Relaxed surfaces of Cd4Se18AlMg12Tl2In (Pm)

Miller indices refer to the conventional cell with roughly a = 7.3 Å, b = 4.2 Å, c = 34.1 Å, beta = 90.1°. A slab's termination, or an adsorbate's site, needn't be the most stable one. Unless it was free, the lattice is the bulk crystal's, which may come from another functional.

A (001) slab (1 Al, 4 Cd, 1 In, 12 Mg, 18 Se and 2 Tl atoms), relaxed in r2SCAN with the first 28 atoms held:
38
Lattice="4.1834 0 0 0 7.2693 0 0 0 48.5375" pbc="T T F"
Se 2.092 1.764 13.102
Se 0 5.422 13.13
Mg 0 2.987 13.892
Mg 2.092 6.63 13.963
Se 0 2.977 16.487
Se 2.092 6.642 16.574
Mg 0 5.376 17.336
Mg 2.092 1.814 17.351
Se 0 5.293 19.929
Se 2.092 1.916 19.985
Al 0 3.054 20.926
Mg 2.092 6.603 20.894
Se 0 3.081 23.229
Se 2.092 6.693 23.315
Cd 2.092 1.785 24.52
Cd 0 5.561 24.642
In 2.092 1.785 27.291
Cd 0 5.476 27.299
Se 0 3.005 28.524
Se 2.092 6.705 28.56
Mg 0 3.053 31.093
Mg 2.092 6.685 31.096
Se 2.092 1.841 31.954
Se 0 5.466 32.007
Cd 2.092 1.841 34.57
Mg 0 5.484 34.56
Se 2.092 6.634 35.516
Se 0 3.121 35.555
Tl 2.092 4.344 7.601
Se 0 3.044 9.609
Se 2.092 6.594 9.608
Mg 2.092 1.741 10.487
Mg 0 5.467 10.574
Mg 2.092 6.637 38.058
Mg 0 3.117 38.15
Se 2.092 1.794 39.037
Se 0 5.527 39.062
Tl 0 0.565 41.01

A (001) slab (1 Al, 4 Cd, 1 In, 12 Mg, 18 Se and 2 Tl atoms), relaxed in r2SCAN with the first 26 atoms held:
38
Lattice="4.1834 0 0 0 7.2693 0 0 0 46.1526" pbc="T T F"
Mg 0 2.987 11.487
Mg 2.092 6.63 11.559
Se 0 2.977 14.082
Se 2.092 6.642 14.169
Mg 2.092 1.814 14.946
Mg 0 5.376 14.932
Se 0 5.293 17.524
Se 2.092 1.916 17.58
Al 0 3.054 18.522
Mg 2.092 6.603 18.489
Se 0 3.081 20.824
Se 2.092 6.693 20.911
Cd 2.092 1.785 22.116
Cd 0 5.561 22.238
In 2.092 1.785 24.886
Cd 0 5.476 24.894
Se 0 3.005 26.12
Se 2.092 6.705 26.156
Mg 0 3.053 28.689
Mg 2.092 6.685 28.691
Se 2.092 1.841 29.549
Se 0 5.466 29.603
Cd 2.092 1.841 32.165
Mg 0 5.484 32.156
Se 2.092 6.634 33.111
Se 0 3.121 33.151
Se 2.092 6.623 7.428
Se 0 3.006 7.469
Mg 2.092 1.77 8.118
Mg 0 5.428 8.152
Se 2.092 1.764 10.779
Se 0 5.422 10.816
Mg 2.092 6.757 35.647
Mg 0 3.135 35.679
Se 2.092 1.874 36.655
Se 0 5.527 36.673
Tl 0 1.53 39.001
Tl 2.092 5.193 39.011
